Relaxed point defects in Ba2IrO4 (I4/mmm)

Each is one defect in a periodic cell, named by the atoms that it adds and removes. Nearby atoms may have rearranged, and its site needn't be the most stable one. Unless it was free, the lattice is the bulk crystal's, which may come from another functional.

One O vacancy (Ba18Ir9O35, net moment 8.7 μB), relaxed in r2SCAN:
62
Lattice="6.0163 6.0163 6.6859 6.0163 -6.0163 6.6859 24.065 0 13.3718" pbc="T T T"
O 6.016 -2.16 4.631
O 6.016 2.005 4.642
Ba 7.984 -0.045 4.767
Ir 6.016 -5.787 6.686
Ir 6.016 -2.234 6.686
O 8 -2.156 6.686
O 6.016 -0.031 6.686
O 9.915 -0.012 6.686
Ir 6.016 2.005 6.686
O 8 2.005 6.686
Ir 9.998 2.005 6.686
O 6.016 4.042 6.686
Ba 7.984 -0.045 8.605
Ba 12.033 0.027 8.62
Ba 7.984 4.056 8.605
Ba 8.079 -4.011 8.703
O 9.993 2.005 8.739
O 10.037 -2.005 8.76
O 16.009 -4.011 11.318
O 16.053 0 11.298
O 20.045 0 11.298
O 12.033 0.154 11.317
O 16.053 4.011 11.298
Ba 18.049 -2.032 11.437
Ba 14.096 2.005 11.355
Ba 18.049 2.005 11.398
Ba 14.001 -1.96 11.453
O 18.049 -4.011 13.372
O 15.932 -1.993 13.372
O 20.166 -1.993 13.372
O 18.049 -0.178 13.372
Ir 16.04 0.024 13.372
Ir 20.057 0.024 13.372
O 14.016 0.151 13.372
O 22.081 0.151 13.372
O 16.242 2.005 13.372
O 19.855 2.005 13.372
Ir 16.04 3.987 13.372
Ir 20.057 3.987 13.372
O 18.049 4.189 13.372
Ba 18.049 -2.032 15.306
Ba 22.097 -1.96 15.291
Ba 18.049 2.005 15.345
O 20.088 -4.011 15.425
O 16.053 0 15.446
O 20.045 0 15.446
O 24.065 0.154 15.427
Ba 22.002 2.005 15.389
O 20.045 4.011 15.446
Ba 28.018 -4.011 18.041
O 26.061 -2.005 17.984
O 26.105 2.005 18.004
Ba 24.065 0.027 18.123
Ba 28.113 -0.045 18.139
Ba 28.113 4.056 18.139
O 28.098 -2.156 20.058
O 26.182 -0.012 20.058
Ir 26.1 2.005 20.058
O 28.098 2.005 20.058
Ba 28.113 -0.045 21.977
O 30.081 -2.16 22.113
O 30.081 2.005 22.102
